Relaxed structures from a DFT study of a free-standing (011) film of 16 cation layers cut from polar orthorhombic (Pca21) ZrO2; polar axis c, bare, faces named by its polarization as cut

They can include metastable forms, forms that only their symmetry keeps from distorting, and reference structures, such as a clean host or a free molecule. Many lattices were held, and may come from another functional. Learned potentials proposed many of the starting structures, and made any amorphous part.

A film (64 O and 32 Zr atoms), relaxed in r2SCAN+rVV10:
96
Lattice="5.2732 0 0 0 7.1749 0 0 0 41.8" pbc="T T F"
O 3.548 1.542 7.023
O 3.548 5.13 7.023
O 1.09 1.542 7.091
O 1.09 5.129 7.091
Zr 2.402 3.336 7.419
Zr 2.402 6.923 7.419
Zr 4.975 1.542 8.56
Zr 4.975 5.129 8.56
O 3.832 3.336 8.839
O 3.832 6.923 8.839
O 1.102 3.336 8.97
O 1.102 6.923 8.97
O 0.063 1.543 10.711
O 0.063 5.13 10.711
O 2.61 1.544 10.848
O 2.61 5.131 10.848
Zr 1.578 3.338 11.05
Zr 1.578 6.925 11.05
Zr 4.106 1.544 12.364
Zr 4.106 5.132 12.364
O 3.056 3.338 12.582
O 3.056 6.925 12.582
O 0.333 3.336 12.656
O 0.333 6.924 12.656
O 4.662 1.543 14.426
O 4.662 5.131 14.426
O 1.955 1.543 14.528
O 1.955 5.13 14.528
Zr 0.927 3.337 14.698
Zr 0.927 6.924 14.698
Zr 3.452 1.543 16.086
Zr 3.452 5.13 16.086
O 2.412 3.337 16.269
O 4.981 3.337 16.336
O 2.412 6.924 16.269
O 4.981 6.925 16.336
O 4.081 1.544 18.113
O 4.081 5.131 18.113
O 1.383 1.544 18.195
O 1.383 5.132 18.195
Zr 0.354 3.338 18.356
Zr 0.354 6.926 18.356
Zr 2.879 1.544 19.774
Zr 2.879 5.132 19.774
O 1.846 3.338 19.94
O 1.846 6.926 19.94
O 4.422 3.338 20.008
O 4.422 6.925 20.008
O 3.542 1.545 21.786
O 3.542 5.132 21.786
O 0.845 1.545 21.854
O 0.845 5.132 21.854
Zr 5.084 3.339 22.021
Zr 5.084 6.926 22.021
Zr 2.334 1.544 23.437
Zr 2.334 5.131 23.437
O 1.306 3.338 23.599
O 1.306 6.926 23.599
O 3.881 3.338 23.682
O 3.881 6.926 23.682
O 0.268 1.546 25.527
O 2.973 1.545 25.46
O 0.268 5.133 25.527
O 2.973 5.132 25.46
Zr 4.501 3.34 25.712
Zr 4.501 6.927 25.712
Zr 1.751 1.546 27.097
Zr 1.751 5.133 27.097
O 0.722 3.339 27.269
O 0.722 6.927 27.269
O 3.287 3.338 27.371
O 3.287 6.925 27.371
O 2.335 1.545 29.142
O 2.335 5.132 29.142
O 4.884 1.544 29.216
O 4.884 5.131 29.216
Zr 3.832 3.338 29.437
Zr 3.832 6.925 29.437
Zr 1.086 1.543 30.747
Zr 1.086 5.131 30.747
O 0.053 3.338 30.952
O 0.053 6.925 30.952
O 2.598 3.338 31.088
O 2.598 6.926 31.088
O 1.556 1.544 32.829
O 1.556 5.132 32.829
O 4.098 1.544 32.961
O 4.098 5.131 32.961
Zr 2.954 3.338 33.24
Zr 2.954 6.926 33.24
Zr 0.254 1.544 34.38
Zr 0.254 5.132 34.38
O 1.565 3.338 34.709
O 1.565 6.925 34.709
O 4.38 3.337 34.777
O 4.38 6.925 34.777
